Relaxed crystal structures

Pb3SbTe2 (Immm), relaxed in r2SCAN+rVV10:
{"group": "Immm", "cell": {"a": 4.537, "b": 6.324, "c": 13.823}, "sites": [["Pb", "2a", 0, 0, 0], ["Pb", "4i", 0, 0, 0.3404], ["Sb", "2d", 0.5, 0, 0.5], ["Te", "4j", 0.5, 0, 0.1669]]}

PbBi3Te2 (P-3m1), relaxed in r2SCAN+rVV10:
{"group": "P-3m1", "cell": {"a": 4.685, "c": 10.577}, "sites": [["Pb", "1a", 0, 0, 0], ["Te", "2d", "1/3", "2/3", 0.1675], ["Bi", "2d", "2/3", "1/3", 0.3373], ["Bi", "1b", 0, 0, 0.5]]}

TlBi3Te2 (P-3m1), relaxed in r2SCAN+rVV10:
{"group": "P-3m1", "cell": {"a": 4.547, "c": 11.434}, "sites": [["Tl", "1a", 0, 0, 0], ["Te", "2d", "1/3", "2/3", 0.1812], ["Bi", "2d", "2/3", "1/3", 0.3369], ["Bi", "1b", 0, 0, 0.5]]}

LiSb3Te2 (P-3m1), relaxed in r2SCAN+rVV10:
{"group": "P-3m1", "cell": {"a": 4.319, "c": 10.53}, "sites": [["Li", "1a", 0, 0, 0], ["Te", "2d", "1/3", "2/3", 0.1577], ["Sb", "2d", "2/3", "1/3", 0.3327], ["Sb", "1b", 0, 0, 0.5]]}

Pb3BiTe2 (P-3m1), relaxed in r2SCAN+rVV10:
{"group": "P-3m1", "cell": {"a": 4.491, "c": 11.6}, "sites": [["Bi", "1a", 0, 0, 0], ["Pb", "2d", "1/3", "2/3", 0.1643], ["Te", "2d", "2/3", "1/3", 0.3358], ["Pb", "1b", 0, 0, 0.5]]}

LiBi3Te2 (R-3m), relaxed in r2SCAN+rVV10:
{"group": "R-3m", "cell": {"a": 4.483, "c": 66.408}, "sites": [["Li", "6c", 0, 0, 0.3192], ["Te", "6c", 0, 0, 0.3616], ["Bi", "6c", 0, 0, 0.0591], ["Te", "6c", 0, 0, 0.2493], ["Bi", "6c", 0, 0, 0.4565], ["Bi", "6c", 0, 0, 0.1477]]}

LiSb3Te2 (P-3m1), relaxed in PBEsol:
{"group": "P-3m1", "cell": {"a": 4.295, "c": 10.431}, "sites": [["Li", "1a", 0, 0, 0], ["Te", "2d", "1/3", "2/3", 0.1558], ["Sb", "2d", "2/3", "1/3", 0.331], ["Sb", "1b", 0, 0, 0.5]]}

NaSb3Te2 (P-3m1), relaxed in r2SCAN:
{"group": "P-3m1", "cell": {"a": 4.385, "c": 11.196}, "sites": [["Na", "1a", 0, 0, 0], ["Te", "2d", "1/3", "2/3", 0.1823], ["Sb", "2d", "2/3", "1/3", 0.3432], ["Sb", "1b", 0, 0, 0.5]]}

Pb3SbTe2 (I4/mmm), relaxed in r2SCAN+rVV10:
{"group": "I4/mmm", "cell": {"a": 4.511, "c": 19.548}, "sites": [["Sb", "2a", 0, 0, 0], ["Pb", "2b", 0, 0, 0.5], ["Pb", "4e", 0, 0, 0.1646], ["Te", "4e", 0, 0, 0.3337]]}

Pb3BiTe2 (I4/mmm), relaxed in r2SCAN+rVV10:
{"group": "I4/mmm", "cell": {"a": 4.542, "c": 19.673}, "sites": [["Bi", "2a", 0, 0, 0], ["Pb", "2b", 0, 0, 0.5], ["Pb", "4e", 0, 0, 0.1677], ["Te", "4e", 0, 0, 0.3339]]}

MgSb3Te2 (P-3m1), relaxed in r2SCAN+rVV10:
{"group": "P-3m1", "cell": {"a": 4.369, "c": 10.486}, "sites": [["Mg", "1a", 0, 0, 0], ["Te", "2d", "1/3", "2/3", 0.1521], ["Sb", "2d", "2/3", "1/3", 0.3401], ["Sb", "1b", 0, 0, 0.5]]}
